Relaxed structures from a DFT study of CH3CHC adsorbed on Ni-terminated δ-Ni2Si(100) (axes b < a < c)

They can include metastable forms and reference structures, such as a clean host or a free molecule. Learned potentials proposed many of the starting structures, and made any amorphous part.

A slab (C3H4Ni48Si24), relaxed in rev-vdW-DF2 with the first 32 atoms held:
79
Lattice="10.2355 0 0 -0.551 10.2207 0 0 0 22.5" pbc="T T F"
Ni 0.311 1.679 6
Ni 7.85 4.234 6
Ni 5.154 6.789 6
Ni 2.457 9.344 6
Ni 4.737 0.949 6.646
Ni 2.041 3.504 6.646
Ni 9.58 6.059 6.646
Ni 6.883 8.614 6.646
Si 9.008 0.055 6.872
Si 6.311 2.61 6.872
Si 3.615 5.165 6.872
Si 0.918 7.72 6.872
Si 2.542 1.332 7.232
Si -0.155 3.887 7.232
Si 7.384 6.443 7.232
Si 4.687 8.998 7.232
Ni 8.507 2.226 7.459
Ni 5.81 4.782 7.459
Ni 3.114 7.337 7.459
Ni 0.417 9.892 7.459
Ni 6.777 0.401 8.104
Ni 4.081 2.956 8.104
Ni 1.384 5.511 8.104
Ni 8.923 8.067 8.104
Ni 0.762 2.154 8.508
Ni 8.3 4.709 8.508
Ni 5.604 7.264 8.508
Ni 2.907 9.819 8.508
Ni 9.268 0.329 9.154
Ni 6.571 2.884 9.154
Ni 3.874 5.439 9.154
Ni 1.178 7.994 9.154
Si 4.996 1.222 9.341
Si 7.141 8.892 9.348
Si 2.304 3.777 9.356
Si 9.842 6.332 9.368
Si 8.729 2.468 9.782
Si 6.038 5.017 9.78
Si 3.351 7.582 9.769
Si 0.645 10.143 9.774
Ni 2.776 1.579 9.943
Ni 0.081 4.14 9.924
Ni 7.629 6.692 9.918
Ni 4.924 9.244 9.943
Ni 7.201 0.847 10.541
Ni 4.504 3.399 10.541
Ni 1.802 5.976 10.548
Ni 9.358 8.502 10.559
Ni 0.338 1.74 11.026
Ni 5.204 6.818 11.027
Ni 7.872 4.258 11.052
Ni 2.489 9.378 11.069
Ni 4.725 0.93 11.571
Ni 2.018 3.482 11.593
Ni 9.528 6.004 11.617
Ni 6.868 8.593 11.584
Si 0.931 7.744 12.077
Ni 8.477 2.185 12.238
Si -0.169 3.823 12.235
Ni 5.766 4.744 12.235
Si 7.298 6.428 12.206
Ni 3.136 7.28 12.201
Ni 0.361 9.92 12.196
Si 2.542 1.312 12.274
Si 6.247 2.537 12.283
Si 3.534 5.058 12.264
Si 4.669 8.989 12.269
Si 8.357 10.192 12.263
Ni 6.726 0.365 12.918
Ni 4.056 2.898 12.919
Ni 1.284 5.467 12.939
Ni 8.845 7.975 12.975
C 0.09 6.814 13.53
C 9.591 7.073 14.701
H 8.476 5.217 14.755
H -0.303 7.911 15.326
C 8.776 6.035 15.425
H 7.871 6.481 15.864
H 9.365 5.603 16.253

A slab (C3H4Ni48Si24), relaxed in rev-vdW-DF2 with the first 32 atoms held:
79
Lattice="10.2355 0 0 -0.551 10.2207 0 0 0 22.5" pbc="T T F"
Ni 0.311 1.679 6
Ni 7.85 4.234 6
Ni 5.154 6.789 6
Ni 2.457 9.344 6
Ni 4.737 0.949 6.646
Ni 2.041 3.504 6.646
Ni 9.58 6.059 6.646
Ni 6.883 8.614 6.646
Si 9.008 0.055 6.872
Si 6.311 2.61 6.872
Si 3.615 5.165 6.872
Si 0.918 7.72 6.872
Si 2.542 1.332 7.232
Si -0.155 3.887 7.232
Si 7.384 6.443 7.232
Si 4.687 8.998 7.232
Ni 8.507 2.226 7.459
Ni 5.81 4.782 7.459
Ni 3.114 7.337 7.459
Ni 0.417 9.892 7.459
Ni 6.777 0.401 8.104
Ni 4.081 2.956 8.104
Ni 1.384 5.511 8.104
Ni 8.923 8.067 8.104
Ni 0.762 2.154 8.508
Ni 8.3 4.709 8.508
Ni 5.604 7.264 8.508
Ni 2.907 9.819 8.508
Ni 9.268 0.329 9.154
Ni 6.571 2.884 9.154
Ni 3.874 5.439 9.154
Ni 1.178 7.994 9.154
Si 2.3 3.777 9.342
Si 9.841 6.332 9.345
Si 4.996 1.226 9.354
Si 7.142 8.89 9.38
Si 8.739 2.478 9.769
Si 6.033 5.022 9.78
Si 3.344 7.572 9.781
Si 0.657 10.134 9.771
Ni 2.777 1.58 9.944
Ni 0.079 4.138 9.942
Ni 7.619 6.699 9.927
Ni 4.928 9.247 9.925
Ni 7.22 0.845 10.546
Ni 4.501 3.404 10.542
Ni 1.809 5.959 10.541
Ni 9.337 8.525 10.556
Ni 7.874 4.286 11.027
Ni 5.176 6.811 11.049
Ni 2.518 9.374 11.027
Ni 0.344 1.715 11.064
Ni 4.718 0.93 11.591
Ni 2.023 3.491 11.571
Ni 9.562 6.04 11.58
Ni 6.82 8.553 11.64
Si 9.033 0.075 12.059
Ni 8.45 2.248 12.203
Ni 5.774 4.74 12.237
Si 7.381 6.353 12.224
Ni 3.078 7.304 12.24
Si 4.618 8.987 12.235
Ni 0.448 9.84 12.194
Si 2.521 1.331 12.274
Si 6.21 2.528 12.27
Si -0.162 3.868 12.27
Si 3.544 5.096 12.282
Si 0.846 7.617 12.251
Ni 6.736 0.314 12.937
Ni 4.023 2.929 12.92
Ni 1.351 5.459 12.917
Ni 8.848 7.974 12.965
C 7.59 9.376 13.483
C 7.891 8.692 14.675
H 7.146 7.975 15.044
H 9.578 9.911 15.263
C 8.845 9.227 15.711
H 9.382 8.405 16.207
H 8.291 9.775 16.494

A slab (C3H4Ni48Si24), relaxed in rev-vdW-DF2 with the first 32 atoms held:
79
Lattice="10.2355 0 0 -0.551 10.2207 0 0 0 22.5" pbc="T T F"
Ni 0.311 1.679 6
Ni 7.85 4.234 6
Ni 5.154 6.789 6
Ni 2.457 9.344 6
Ni 4.737 0.949 6.646
Ni 2.041 3.504 6.646
Ni 9.58 6.059 6.646
Ni 6.883 8.614 6.646
Si 9.008 0.055 6.872
Si 6.311 2.61 6.872
Si 3.615 5.165 6.872
Si 0.918 7.72 6.872
Si 2.542 1.332 7.232
Si -0.155 3.887 7.232
Si 7.384 6.443 7.232
Si 4.687 8.998 7.232
Ni 8.507 2.226 7.459
Ni 5.81 4.782 7.459
Ni 3.114 7.337 7.459
Ni 0.417 9.892 7.459
Ni 6.777 0.401 8.104
Ni 4.081 2.956 8.104
Ni 1.384 5.511 8.104
Ni 8.923 8.067 8.104
Ni 0.762 2.154 8.508
Ni 8.3 4.709 8.508
Ni 5.604 7.264 8.508
Ni 2.907 9.819 8.508
Ni 9.268 0.329 9.154
Ni 6.571 2.884 9.154
Ni 3.874 5.439 9.154
Ni 1.178 7.994 9.154
Si 9.838 6.332 9.342
Si 7.145 8.887 9.346
Si 4.997 1.225 9.381
Si 2.3 3.781 9.354
Si 8.746 2.469 9.772
Si 6.042 5.033 9.769
Si 3.336 7.577 9.78
Si 0.647 10.128 9.781
Ni 2.781 1.581 9.925
Ni 0.081 4.135 9.943
Ni 7.618 6.693 9.942
Ni 4.922 9.255 9.926
Ni 4.523 3.399 10.546
Ni 1.804 5.959 10.542
Ni 9.347 8.514 10.541
Ni 7.191 0.86 10.557
Ni 0.37 1.708 11.027
Ni 5.176 6.84 11.027
Ni 2.479 9.366 11.049
Ni 7.882 4.269 11.065
Ni 4.673 0.887 11.64
Ni 2.02 3.485 11.591
Ni 9.561 6.045 11.571
Ni 6.865 8.594 11.58
Si 6.335 2.628 12.065
Si 2.471 1.321 12.234
Ni 8.537 2.173 12.196
Ni 5.752 4.802 12.204
Ni 3.076 7.295 12.237
Si 4.683 8.907 12.223
Ni 0.38 9.859 12.24
Si -0.176 3.885 12.274
Si 3.513 5.083 12.271
Si 7.376 6.423 12.27
Si 0.846 7.65 12.282
Si 8.383 10.171 12.253
Ni 4.037 2.869 12.937
Ni 1.325 5.484 12.92
Ni 8.889 8.013 12.917
Ni 6.7 0.306 12.966
C 5.439 1.705 13.483
C 5.725 1.012 14.673
H 4.975 0.293 15.027
H 7.412 2.217 15.293
C 6.667 1.534 15.726
H 7.191 0.705 16.225
H 6.106 2.082 16.504

A slab (C3H4Ni48Si24), relaxed in rev-vdW-DF2 with the first 32 atoms held:
79
Lattice="10.2355 0 0 -0.551 10.2207 0 0 0 22.5" pbc="T T F"
Ni 0.311 1.679 6
Ni 7.85 4.234 6
Ni 5.154 6.789 6
Ni 2.457 9.344 6
Ni 4.737 0.949 6.646
Ni 2.041 3.504 6.646
Ni 9.58 6.059 6.646
Ni 6.883 8.614 6.646
Si 9.008 0.055 6.872
Si 6.311 2.61 6.872
Si 3.615 5.165 6.872
Si 0.918 7.72 6.872
Si 2.542 1.332 7.232
Si -0.155 3.887 7.232
Si 7.384 6.443 7.232
Si 4.687 8.998 7.232
Ni 8.507 2.226 7.459
Ni 5.81 4.782 7.459
Ni 3.114 7.337 7.459
Ni 0.417 9.892 7.459
Ni 6.777 0.401 8.104
Ni 4.081 2.956 8.104
Ni 1.384 5.511 8.104
Ni 8.923 8.067 8.104
Ni 0.762 2.154 8.508
Ni 8.3 4.709 8.508
Ni 5.604 7.264 8.508
Ni 2.907 9.819 8.508
Ni 9.268 0.329 9.154
Ni 6.571 2.884 9.154
Ni 3.874 5.439 9.154
Ni 1.178 7.994 9.154
Si 2.296 3.779 9.318
Si 9.83 6.335 9.347
Si 5.005 1.222 9.359
Si 7.147 8.882 9.357
Si 8.734 2.47 9.787
Si 6.041 5.031 9.765
Si 3.336 7.597 9.785
Si 0.66 10.128 9.779
Ni 2.8 1.596 9.919
Ni 0.071 4.134 9.929
Ni 7.613 6.681 9.948
Ni 4.925 9.244 9.93
Ni 7.208 0.814 10.531
Ni 1.774 5.981 10.525
Ni 9.351 8.503 10.54
Ni 4.552 3.423 10.592
Ni 0.393 1.701 11.008
Ni 5.163 6.786 11.05
Ni 2.541 9.459 11.049
Ni 7.781 4.224 11.088
Ni 2.003 3.48 11.537
Ni 4.748 1.023 11.604
Ni 9.516 5.995 11.575
Ni 6.835 8.56 11.581
Si 3.49 5.162 12.092
Ni 8.55 2.131 12.168
Ni 3.051 7.372 12.21
Ni 0.417 9.848 12.209
Si 8.411 10.141 12.249
Si 2.514 1.348 12.256
Si 6.346 2.548 12.336
Si -0.191 3.853 12.266
Si 7.34 6.406 12.288
Si 0.808 7.62 12.268
Si 4.663 9.017 12.259
Ni 5.706 4.814 12.44
Ni 6.784 0.336 12.899
Ni 1.331 5.458 12.882
Ni 8.871 7.995 12.904
Ni 3.883 3.049 13.027
C 5.628 3.443 13.795
C 4.902 3.206 14.942
H 5.381 1.111 15.148
H 4.445 4.065 15.455
C 5.001 1.946 15.761
H 4.022 1.663 16.174
H 5.69 2.091 16.611

A slab (C3H4Ni48Si24), relaxed in rev-vdW-DF2 with the first 32 atoms held:
79
Lattice="10.2355 0 0 -0.551 10.2207 0 0 0 22.5" pbc="T T F"
Ni 0.311 1.679 6
Ni 7.85 4.234 6
Ni 5.154 6.789 6
Ni 2.457 9.344 6
Ni 4.737 0.949 6.646
Ni 2.041 3.504 6.646
Ni 9.58 6.059 6.646
Ni 6.883 8.614 6.646
Si 9.008 0.055 6.872
Si 6.311 2.61 6.872
Si 3.615 5.165 6.872
Si 0.918 7.72 6.872
Si 2.542 1.332 7.232
Si -0.155 3.887 7.232
Si 7.384 6.443 7.232
Si 4.687 8.998 7.232
Ni 8.507 2.226 7.459
Ni 5.81 4.782 7.459
Ni 3.114 7.337 7.459
Ni 0.417 9.892 7.459
Ni 6.777 0.401 8.104
Ni 4.081 2.956 8.104
Ni 1.384 5.511 8.104
Ni 8.923 8.067 8.104
Ni 0.762 2.154 8.508
Ni 8.3 4.709 8.508
Ni 5.604 7.264 8.508
Ni 2.907 9.819 8.508
Ni 9.268 0.329 9.154
Ni 6.571 2.884 9.154
Ni 3.874 5.439 9.154
Ni 1.178 7.994 9.154
Si 4.999 1.223 9.346
Si 2.298 3.775 9.345
Si 9.839 6.337 9.403
Si 7.148 8.88 9.371
Si 8.734 2.464 9.781
Si 6.033 5.017 9.775
Si 3.353 7.574 9.78
Si 0.647 10.135 9.777
Ni 2.773 1.574 9.924
Ni 0.079 4.143 9.937
Ni 4.927 9.249 9.918
Ni 7.636 6.686 9.977
Ni 7.209 0.829 10.543
Ni 4.471 3.375 10.519
Ni 1.792 5.96 10.55
Ni 9.352 8.517 10.562
Ni 0.35 1.734 11.025
Ni 7.877 4.269 11.01
Ni 5.212 6.845 11.039
Ni 2.526 9.387 11.027
Ni 4.736 0.925 11.576
Ni 2.028 3.486 11.582
Ni 6.93 8.57 11.615
Ni 9.559 6.002 11.716
Si 0.937 7.705 12.068
Ni 8.484 2.215 12.211
Ni 5.725 4.697 12.163
Ni 3.137 7.31 12.215
Ni 0.435 9.916 12.199
Si 8.972 0.025 12.271
Si 2.556 1.329 12.259
Si 6.254 2.528 12.302
Si -0.145 3.837 12.262
Si 3.537 5.082 12.312
Si 7.231 6.349 12.26
Si 4.722 8.982 12.254
Ni 6.769 0.366 12.904
Ni 4.053 2.907 12.911
Ni 1.383 5.486 12.922
Ni 9.094 8.168 13.002
C 8.6 6.386 13.455
H 0.852 6.168 14.663
C 8.998 6.803 14.71
C 0.063 6.494 15.389
H 8.2 7.109 15.403
H 0.476 7.366 15.918
H -0.064 5.678 16.12
